Relaxed structures from a DFT study of the etch step (*Ge)(*GeCl)(*Si)SiCl + HCl(g) → (*GeCl)(*Si)SiCl2 + *GeH (HCl breaking the Si-Ge back bond) on Si0.5Ge0.5(100)-(2×1), with one Cl on each dimer atom

They can include metastable forms and reference structures, such as a clean host or a free molecule. Learned potentials proposed many of the starting structures, and made any amorphous part.

A slab (Cl9Ge28H17Si28), relaxed in r2SCAN+rVV10 with the first 32 atoms held:
82
Lattice="11.0667 0 0 0 11.0667 0 0 0 27.5" pbc="T T F"
H 3.596 0.844 6.008
H 9.13 0.837 6.005
H 4.705 1.918 6.013
H 10.255 1.961 6.027
H 0.814 3.578 6.035
H 6.37 3.603 6.013
H 1.926 4.693 6.019
H 7.489 4.716 6.039
H 9.122 6.337 6.039
H 3.593 6.367 6
H 4.722 7.495 6.027
H 10.248 7.492 6.04
H 0.82 9.111 6.042
H 6.348 9.117 6.04
H 1.931 10.231 6.012
H 7.464 10.232 6.009
Ge 2.767 0 6.954
Ge 8.3 0 6.954
Si 0 2.767 6.954
Ge 5.533 2.767 6.954
Ge 2.767 5.533 6.954
Si 8.3 5.533 6.954
Si 0 8.3 6.954
Si 5.533 8.3 6.954
Si 1.383 1.383 8.337
Ge 6.917 1.383 8.337
Si 4.15 4.15 8.337
Ge 9.683 4.15 8.337
Si 1.383 6.917 8.337
Si 6.917 6.917 8.337
Ge 4.15 9.683 8.337
Ge 9.683 9.683 8.337
Si 2.725 2.806 9.668
Si 0.045 5.514 9.698
Ge 5.537 5.532 9.717
Ge 2.752 8.28 9.736
Si 8.26 8.301 9.682
Si 5.545 11.048 9.709
Ge 0.002 0.043 9.756
Ge 8.33 2.743 9.78
Ge 4.113 1.383 10.986
Ge 9.658 6.899 10.987
Si 1.365 4.127 11.119
Si 6.938 4.164 11.063
Si 1.398 9.701 11.059
Si 9.715 1.401 11.214
Ge 4.166 6.925 11.207
Ge 6.905 9.665 11.155
Ge 5.538 2.773 12.367
Si 8.282 5.541 12.376
Ge 11.053 8.322 12.365
Si 2.77 11.056 12.373
Si 0.034 2.766 12.563
Ge 2.728 5.495 12.586
Si 5.54 8.307 12.629
Ge 8.339 11.06 12.613
Si 1.432 1.295 13.821
Si 6.973 6.849 13.85
Si 4.105 9.768 13.844
Ge 6.836 1.416 13.925
Ge 4.222 4.105 13.93
Ge 9.655 4.228 13.863
Ge 1.297 6.967 13.915
Si 9.777 9.629 13.897
Si 5.017 0.443 15.126
Ge 3.274 2.182 15.098
Ge 7.764 3.324 15.134
Si 6.042 5.095 15.124
Si 10.555 6.035 15.147
Ge 8.818 7.78 15.094
Ge 2.251 8.881 15.093
Si 0.483 10.609 15.083
Cl 11.049 0.068 16.997
Cl 5.546 5.615 17.04
Cl 5.489 11 17.048
Cl 2.708 2.662 17.143
Cl 11.029 5.545 17.073
Cl 8.263 8.307 17.117
Cl 2.756 8.372 17.128
Cl 8.283 2.838 17.173
H 2.902 4.824 18.492
Cl 2.807 5.499 19.58

A slab (Cl9Ge28H17Si28), relaxed in r2SCAN+rVV10 with the first 32 atoms held:
82
Lattice="11.0667 0 0 0 11.0667 0 0 0 27.5" pbc="T T F"
H 3.596 0.844 6.008
H 9.13 0.837 6.005
H 4.705 1.918 6.013
H 10.255 1.961 6.027
H 0.814 3.578 6.035
H 6.37 3.603 6.013
H 1.926 4.693 6.019
H 7.489 4.716 6.039
H 9.122 6.337 6.039
H 3.593 6.367 6
H 4.722 7.495 6.027
H 10.248 7.492 6.04
H 0.82 9.111 6.042
H 6.348 9.117 6.04
H 1.931 10.231 6.012
H 7.464 10.232 6.009
Ge 2.767 0 6.954
Ge 8.3 0 6.954
Si 0 2.767 6.954
Ge 5.533 2.767 6.954
Ge 2.767 5.533 6.954
Si 8.3 5.533 6.954
Si 0 8.3 6.954
Si 5.533 8.3 6.954
Si 1.383 1.383 8.337
Ge 6.917 1.383 8.337
Si 4.15 4.15 8.337
Ge 9.683 4.15 8.337
Si 1.383 6.917 8.337
Si 6.917 6.917 8.337
Ge 4.15 9.683 8.337
Ge 9.683 9.683 8.337
Si 2.725 2.812 9.668
Si 0.055 5.513 9.699
Ge 5.528 5.534 9.718
Ge 2.754 8.274 9.735
Si 8.265 8.295 9.68
Si 5.543 11.053 9.71
Ge 0.007 0.038 9.756
Ge 8.325 2.749 9.778
Ge 4.115 1.397 10.989
Ge 9.674 6.897 10.989
Si 1.387 4.144 11.132
Si 6.924 4.166 11.064
Si 1.401 9.687 11.062
Ge 6.895 9.651 11.141
Si 9.722 1.41 11.198
Ge 4.142 6.904 11.22
Ge 5.511 2.803 12.392
Si 8.281 5.541 12.359
Ge 0.014 8.293 12.39
Si 2.773 11.054 12.358
Si 0.048 2.782 12.545
Si 5.523 8.289 12.615
Ge 8.337 11.058 12.559
Ge 2.725 5.495 12.667
Si 1.436 1.302 13.795
Ge 9.667 4.236 13.837
Si 6.961 6.839 13.828
Si 9.764 9.642 13.841
Si 4.096 9.753 13.828
Ge 6.844 1.4 13.867
Ge 4.234 4.119 14.043
Ge 1.285 6.958 14.033
Ge 8.775 7.833 15.044
Si 0.438 10.643 15.04
Si 5.064 0.404 15.087
Ge 3.303 2.106 15.089
Ge 7.81 3.263 15.083
Ge 2.222 8.953 15.111
Si 6.147 5.066 15.161
Si 10.453 6.057 15.179
Cl 2.767 5.632 16.781
Cl 10.954 0.105 16.938
H 2.661 4.35 17.023
Cl 8.236 8.459 17.043
Cl 5.589 11.005 17.005
Cl 8.303 2.685 17.107
Cl 6.055 5.582 17.137
Cl 2.739 2.3 17.209
Cl 10.537 5.546 17.156
Cl 2.735 8.812 17.209

A slab (Cl9Ge28H17Si28), relaxed in r2SCAN+rVV10 with the first 32 atoms held:
82
Lattice="11.0667 0 0 0 11.0667 0 0 0 27.5" pbc="T T F"
H 3.596 0.844 6.008
H 9.13 0.837 6.005
H 4.705 1.918 6.013
H 10.255 1.961 6.027
H 0.814 3.578 6.035
H 6.37 3.603 6.013
H 1.926 4.693 6.019
H 7.489 4.716 6.039
H 9.122 6.337 6.039
H 3.593 6.367 6
H 4.722 7.495 6.027
H 10.248 7.492 6.04
H 0.82 9.111 6.042
H 6.348 9.117 6.04
H 1.931 10.231 6.012
H 7.464 10.232 6.009
Ge 2.767 0 6.954
Ge 8.3 0 6.954
Si 0 2.767 6.954
Ge 5.533 2.767 6.954
Ge 2.767 5.533 6.954
Si 8.3 5.533 6.954
Si 0 8.3 6.954
Si 5.533 8.3 6.954
Si 1.383 1.383 8.337
Ge 6.917 1.383 8.337
Si 4.15 4.15 8.337
Ge 9.683 4.15 8.337
Si 1.383 6.917 8.337
Si 6.917 6.917 8.337
Ge 4.15 9.683 8.337
Ge 9.683 9.683 8.337
Si 2.725 2.812 9.67
Si 0.055 5.513 9.699
Ge 5.528 5.534 9.716
Ge 2.752 8.274 9.736
Si 8.265 8.297 9.681
Si 5.541 11.055 9.709
Ge 0.008 0.037 9.755
Ge 8.325 2.748 9.779
Ge 4.112 1.396 10.991
Ge 9.677 6.9 10.988
Si 1.385 4.144 11.134
Si 6.92 4.165 11.061
Si 1.401 9.689 11.064
Ge 6.894 9.655 11.139
Si 9.727 1.41 11.198
Ge 4.141 6.9 11.219
Ge 5.507 2.805 12.392
Si 8.282 5.54 12.35
Ge 0.016 8.295 12.392
Si 2.769 11.056 12.364
Si 0.054 2.775 12.55
Si 5.516 8.293 12.607
Ge 8.34 11.06 12.559
Ge 2.724 5.493 12.668
Si 1.445 1.306 13.814
Ge 9.666 4.235 13.829
Si 6.962 6.846 13.811
Si 9.766 9.645 13.842
Si 4.093 9.753 13.827
Ge 6.842 1.399 13.862
Ge 4.207 4.092 14.048
Ge 1.293 6.967 14.035
Ge 8.774 7.833 15.038
Si 0.436 10.646 15.048
Si 5.07 0.4 15.084
Ge 7.808 3.263 15.082
Si 6.135 5.06 15.106
Ge 2.225 8.958 15.127
Ge 3.3 2.09 15.152
Si 10.452 6.06 15.159
Cl 2.611 5.501 16.797
Cl 10.916 0.104 16.936
H 3.869 5.73 17.019
Cl 5.65 10.962 16.976
Cl 8.266 2.733 17.126
Cl 10.549 5.542 17.137
Cl 5.987 5.614 17.105
Cl 8.246 8.414 17.054
Cl 2.78 2.183 17.246
Cl 2.757 8.836 17.22

A slab (Cl9Ge28H17Si28), relaxed in r2SCAN+rVV10 with the first 32 atoms held:
82
Lattice="11.0667 0 0 0 11.0667 0 0 0 27.5" pbc="T T F"
H 3.596 0.844 6.008
H 9.13 0.837 6.005
H 4.705 1.918 6.013
H 10.255 1.961 6.027
H 0.814 3.578 6.035
H 6.37 3.603 6.013
H 1.926 4.693 6.019
H 7.489 4.716 6.039
H 9.122 6.337 6.039
H 3.593 6.367 6
H 4.722 7.495 6.027
H 10.248 7.492 6.04
H 0.82 9.111 6.042
H 6.348 9.117 6.04
H 1.931 10.231 6.012
H 7.464 10.232 6.009
Ge 2.767 0 6.954
Ge 8.3 0 6.954
Si 0 2.767 6.954
Ge 5.533 2.767 6.954
Ge 2.767 5.533 6.954
Si 8.3 5.533 6.954
Si 0 8.3 6.954
Si 5.533 8.3 6.954
Si 1.383 1.383 8.337
Ge 6.917 1.383 8.337
Si 4.15 4.15 8.337
Ge 9.683 4.15 8.337
Si 1.383 6.917 8.337
Si 6.917 6.917 8.337
Ge 4.15 9.683 8.337
Ge 9.683 9.683 8.337
Si 2.725 2.805 9.668
Si 0.047 5.514 9.697
Ge 5.537 5.532 9.718
Ge 2.753 8.28 9.735
Si 8.258 8.301 9.681
Si 5.546 11.048 9.71
Ge 0.002 0.044 9.757
Ge 8.331 2.743 9.78
Ge 4.114 1.383 10.987
Ge 9.659 6.897 10.986
Si 1.366 4.126 11.12
Si 6.937 4.163 11.063
Si 1.4 9.702 11.058
Si 9.715 1.401 11.216
Ge 4.164 6.923 11.209
Ge 6.905 9.665 11.156
Ge 5.538 2.772 12.369
Si 8.281 5.54 12.375
Ge 11.052 8.322 12.362
Si 2.769 11.056 12.374
Si 0.034 2.767 12.566
Ge 2.727 5.493 12.588
Si 5.538 8.307 12.63
Ge 8.338 11.061 12.613
Si 1.432 1.295 13.823
Si 6.971 6.847 13.846
Si 4.103 9.768 13.846
Ge 6.835 1.415 13.928
Ge 4.22 4.102 13.931
Ge 9.655 4.23 13.864
Ge 1.293 6.967 13.914
Si 9.773 9.627 13.894
Si 5.02 0.44 15.13
Ge 3.275 2.179 15.101
Ge 7.763 3.326 15.133
Si 6.04 5.095 15.122
Si 10.552 6.037 15.15
Ge 8.814 7.78 15.091
Ge 2.249 8.878 15.093
Si 0.48 10.606 15.08
Cl 11.047 0.066 16.994
Cl 5.549 5.628 17.038
Cl 2.706 2.658 17.145
Cl 11.032 5.546 17.074
Cl 8.252 8.318 17.107
Cl 2.756 8.37 17.129
Cl 5.5 10.994 17.051
Cl 8.272 2.849 17.177
H 2.995 4.814 18.492
Cl 2.794 5.509 19.553

A slab (Cl9Ge28H17Si28), relaxed in r2SCAN+rVV10 with the first 32 atoms held:
82
Lattice="11.0667 0 0 0 11.0667 0 0 0 27.5" pbc="T T F"
H 3.596 0.844 6.008
H 9.13 0.837 6.006
H 4.704 1.918 6.013
H 10.255 1.961 6.027
H 0.814 3.578 6.035
H 6.37 3.603 6.013
H 1.926 4.693 6.019
H 7.489 4.716 6.039
H 9.122 6.337 6.039
H 3.593 6.368 6
H 4.722 7.494 6.027
H 10.248 7.492 6.04
H 0.82 9.111 6.042
H 6.348 9.117 6.04
H 1.931 10.231 6.012
H 7.464 10.232 6.009
Ge 2.767 0 6.954
Ge 8.3 0 6.954
Si 0 2.767 6.954
Ge 5.533 2.767 6.954
Ge 2.767 5.533 6.954
Si 8.3 5.533 6.954
Si 0 8.3 6.954
Si 5.533 8.3 6.954
Si 1.383 1.383 8.337
Ge 6.917 1.383 8.337
Si 4.15 4.15 8.337
Ge 9.683 4.15 8.337
Si 1.383 6.917 8.337
Si 6.917 6.917 8.337
Ge 4.15 9.683 8.337
Ge 9.683 9.683 8.337
Si 2.72 2.803 9.657
Si 0.013 5.526 9.692
Ge 5.544 5.535 9.724
Ge 2.772 8.278 9.733
Si 8.26 8.294 9.692
Si 5.559 11.017 9.71
Ge 11.066 0.054 9.757
Ge 8.327 2.761 9.785
Ge 4.112 1.354 10.944
Ge 9.629 6.89 11.029
Si 1.416 9.708 11.032
Si 1.321 4.122 11.076
Si 6.946 4.185 11.09
Si 9.708 1.418 11.218
Ge 4.183 6.925 11.225
Ge 6.911 9.631 11.195
Ge 5.53 2.741 12.303
Ge 0.002 8.346 12.328
Si 2.784 11.054 12.361
Ge 2.659 5.503 12.498
Si 8.265 5.542 12.483
Ge 8.335 0.015 12.614
Si 0.029 2.784 12.576
Si 5.565 8.258 12.724
Ge 4.11 4.045 13.74
Si 1.465 1.319 13.805
Si 9.85 9.701 13.845
Si 4.124 9.781 13.846
Ge 6.806 1.436 13.908
Ge 9.677 4.241 13.941
Ge 1.298 6.984 13.873
Si 7.044 6.856 14.057
H 5.155 5.02 14.313
Si 5.003 0.474 15.136
Ge 3.272 2.214 15.108
Ge 8.929 7.928 15.109
Ge 2.276 8.877 15.058
Si 0.548 10.629 15.071
Ge 7.827 3.223 15.212
Si 10.611 6.09 15.192
Si 6.676 5.295 15.892
Cl 4.881 5.328 16.89
Cl 0.17 0.002 17.03
Cl 8.556 2.275 17.02
Cl 0.28 5.579 17.033
Cl 8.339 8.922 16.951
Cl 5.425 0.012 17.081
Cl 2.647 2.664 17.124
Cl 2.788 8.407 17.106
Cl 7.984 5.708 17.436
